Relaxed structures: P63/mmc Zr(10-11) on F-43m TiCoSb(110)

5 cells of Zr(10-11) on 4 of TiCoSb(110), with [1-543] along [1-1-1]; the film is strained by +2.1% and −0.3% in the plane and −0.9% along its normal. The learned potential PET-MAD placed the film on the substrate, for up to three pairs of terminations. DFT then relaxed up to 6 Å on each side of the interface, with the rest of the substrate held and the rest of the film rigid, and the same atoms of each slab alone.

The interface (Co44Sb44Ti44Zr50), relaxed in r2SCAN+rVV10:
182
Lattice="8.2583 5.8395 0 -8.2583 5.8395 0 0 0 46.08" pbc="T T F"
Sb -0.004 2.806 6.552
Sb -4.133 8.646 6.552
Sb -0.004 8.646 6.552
Sb 4.126 8.646 6.552
Co -2.069 4.296 6.898
Co 2.061 4.296 6.898
Ti -4.13 5.751 6.865
Ti -0.001 5.751 6.865
Ti 4.128 5.751 6.865
Co -2.069 10.135 6.898
Co 2.061 10.136 6.898
Ti -0.001 11.59 6.865
Ti -2.063 2.919 8.71
Ti 2.066 2.92 8.71
Ti -2.063 8.759 8.71
Ti 2.066 8.759 8.71
Co -0.003 1.406 8.779
Sb -6.196 5.836 8.826
Sb -2.067 5.836 8.826
Sb 2.063 5.836 8.826
Sb 6.192 5.836 8.826
Co -4.132 7.245 8.779
Co -0.003 7.245 8.779
Co 4.126 7.245 8.779
Sb -0.002 2.91 10.817
Sb -4.131 8.75 10.817
Sb -0.002 8.75 10.817
Sb 4.128 8.75 10.817
Co -2.066 4.369 10.868
Co 2.063 4.369 10.868
Ti -4.128 5.83 10.856
Ti 0.001 5.83 10.856
Ti 4.131 5.83 10.856
Co -2.066 10.209 10.868
Co 2.063 10.209 10.868
Ti 0.001 11.67 10.856
Co 0 1.46 12.893
Ti -2.065 2.92 12.893
Ti 2.065 2.92 12.893
Sb -6.194 5.839 12.893
Sb -2.065 5.84 12.893
Sb 2.065 5.84 12.893
Sb 6.194 5.839 12.893
Co -4.129 7.299 12.893
Co 0 7.299 12.893
Co 4.129 7.299 12.893
Ti -2.065 8.759 12.893
Ti 2.065 8.759 12.893
Ti 0 0 14.957
Sb -4.129 2.92 14.957
Sb 0 2.92 14.957
Sb 4.129 2.92 14.957
Co -6.194 4.38 14.957
Co -2.065 4.38 14.957
Co 2.065 4.38 14.957
Co 6.194 4.38 14.957
Ti -4.129 5.839 14.957
Ti 0 5.84 14.957
Ti 4.129 5.839 14.957
Sb 0 8.759 14.957
Co 0 1.46 17.022
Ti -2.065 2.92 17.022
Ti 2.065 2.92 17.022
Sb -6.194 5.839 17.022
Sb -2.065 5.84 17.022
Sb 2.065 5.84 17.022
Sb 6.194 5.839 17.022
Co -4.129 7.299 17.022
Co 0 7.299 17.022
Co 4.129 7.299 17.022
Ti -2.065 8.759 17.022
Ti 2.065 8.759 17.022
Ti 0 0 19.086
Sb -4.129 2.92 19.086
Sb 0 2.92 19.086
Sb 4.129 2.92 19.086
Co -6.194 4.38 19.086
Co -2.065 4.38 19.086
Co 2.065 4.38 19.086
Co 6.194 4.38 19.086
Ti -4.129 5.839 19.086
Ti 0 5.84 19.086
Ti 4.129 5.839 19.086
Sb 0 8.759 19.086
Co 0 1.46 21.151
Ti -2.065 2.92 21.151
Ti 2.065 2.92 21.151
Sb -6.194 5.839 21.151
Sb -2.065 5.84 21.151
Sb 2.065 5.84 21.151
Sb 6.194 5.839 21.151
Co -4.129 7.299 21.151
Co 0 7.299 21.151
Co 4.129 7.299 21.151
Ti -2.065 8.759 21.151
Ti 2.065 8.759 21.151
Ti -0.003 0.003 23.213
Sb -4.133 2.925 23.21
Sb 0.004 2.925 23.21
Sb 4.134 2.93 23.21
Co -2.064 4.373 23.213
Co 2.065 4.378 23.218
Co 6.194 4.388 23.225
Ti -4.132 5.846 23.206
Ti 0.004 5.846 23.206
Ti 4.133 5.843 23.213
Sb -0.004 8.77 23.21
Co 2.064 10.218 23.218
Co 0.009 1.452 25.244
Sb -2.064 5.848 25.235
Co -4.126 7.303 25.248
Co -0.002 7.304 25.249
Co 4.121 7.291 25.244
Ti -2.064 2.933 25.278
Ti 2.072 2.927 25.291
Sb -6.187 5.842 25.257
Sb 2.059 5.842 25.257
Sb 6.194 5.856 25.28
Ti -2.064 8.768 25.305
Ti 2.057 8.766 25.291
Ti -4.093 5.716 27.209
Ti -0.035 5.717 27.209
Ti 4.065 5.721 27.29
Ti 0.065 11.56 27.292
Sb 0.004 2.781 27.385
Co -6.134 4.423 27.407
Co 2.007 4.424 27.41
Co 6.193 4.398 27.352
Co -2.063 4.471 27.43
Sb 4.126 8.621 27.386
Sb -4.107 8.659 27.442
Sb -0.02 8.66 27.445
Zr -2.061 6.941 29.368
Zr -5.575 6.997 29.484
Zr 1.461 6.996 29.479
Zr -0.521 1.153 29.834
Zr 4.669 6.992 29.83
Zr -3.732 4.372 29.872
Zr -0.367 4.372 29.873
Zr 2.912 4.373 29.862
Zr -2.048 10.131 29.86
Zr 1.245 10.214 29.861
Zr -3.713 8.246 31.942
Zr -0.389 8.246 31.941
Zr 1.244 2.467 32.034
Zr 2.915 8.304 32.033
Zr -2.05 2.535 32.088
Zr -5.373 5.641 32.367
Zr 1.277 5.642 32.366
Zr -2.048 5.653 32.356
Zr 4.591 5.59 32.488
Zr 7.832 5.589 32.49
Zr -3.702 3.795 34.425
Zr -0.398 3.795 34.425
Zr 2.905 3.795 34.425
Zr -2.05 9.635 34.425
Zr 1.253 9.635 34.425
Zr 1.257 1.123 34.874
Zr -3.698 6.962 34.874
Zr -0.395 6.962 34.874
Zr 2.909 6.963 34.874
Zr 6.212 6.963 34.874
Zr -5.352 5.089 36.831
Zr -2.049 5.089 36.831
Zr 1.254 5.089 36.831
Zr 4.558 5.089 36.831
Zr -0.397 10.929 36.831
Zr -0.38 2.442 37.364
Zr 2.923 2.442 37.364
Zr -2.032 8.282 37.364
Zr 1.272 8.282 37.364
Zr 4.575 8.282 37.364
Zr -7.005 6.244 39.169
Zr -3.702 6.244 39.169
Zr -0.399 6.244 39.169
Zr 2.904 6.244 39.169
Zr 6.208 6.244 39.169
Zr -2.037 3.659 39.611
Zr 1.266 3.659 39.611
Zr 4.57 3.659 39.611
Zr -0.385 9.499 39.611
Zr 2.918 9.499 39.611

The strained slab of P63/mmc Zr(10-11) alone (Zr50), relaxed in r2SCAN+rVV10:
50
Lattice="8.2583 5.8395 0 -8.2583 5.8395 0 0 0 23.04" pbc="T T F"
Zr -0.398 1.161 6.529
Zr -5.352 7 6.53
Zr -2.049 7 6.528
Zr 1.254 7 6.53
Zr 4.559 6.999 6.529
Zr -3.692 4.381 7.003
Zr -0.392 4.381 7.004
Zr 2.914 4.381 7.003
Zr -2.042 10.22 7.003
Zr 1.26 10.221 7.004
Zr -2.047 2.388 8.821
Zr 1.256 2.386 8.82
Zr -3.699 8.226 8.821
Zr -0.396 8.226 8.821
Zr 2.908 8.225 8.82
Zr -5.343 5.581 9.316
Zr -2.04 5.583 9.315
Zr 1.263 5.581 9.316
Zr 4.567 5.582 9.315
Zr 7.869 5.582 9.315
Zr -3.694 3.765 11.303
Zr -0.391 3.765 11.303
Zr 2.912 3.765 11.303
Zr -2.043 9.605 11.303
Zr 1.261 9.605 11.303
Zr 1.264 1.093 11.752
Zr -3.691 6.932 11.752
Zr -0.387 6.932 11.752
Zr 2.916 6.932 11.752
Zr 6.219 6.932 11.752
Zr -5.345 5.059 13.708
Zr -2.042 5.059 13.708
Zr 1.261 5.059 13.708
Zr 4.565 5.059 13.708
Zr -0.39 10.898 13.708
Zr -0.373 2.412 14.241
Zr 2.93 2.412 14.241
Zr -2.024 8.251 14.241
Zr 1.279 8.252 14.241
Zr 4.582 8.252 14.241
Zr -6.998 6.213 16.047
Zr -3.695 6.213 16.047
Zr -0.392 6.213 16.047
Zr 2.912 6.213 16.047
Zr 6.215 6.213 16.047
Zr -2.03 3.629 16.488
Zr 1.273 3.629 16.488
Zr 4.577 3.629 16.488
Zr -0.378 9.469 16.488
Zr 2.925 9.469 16.488
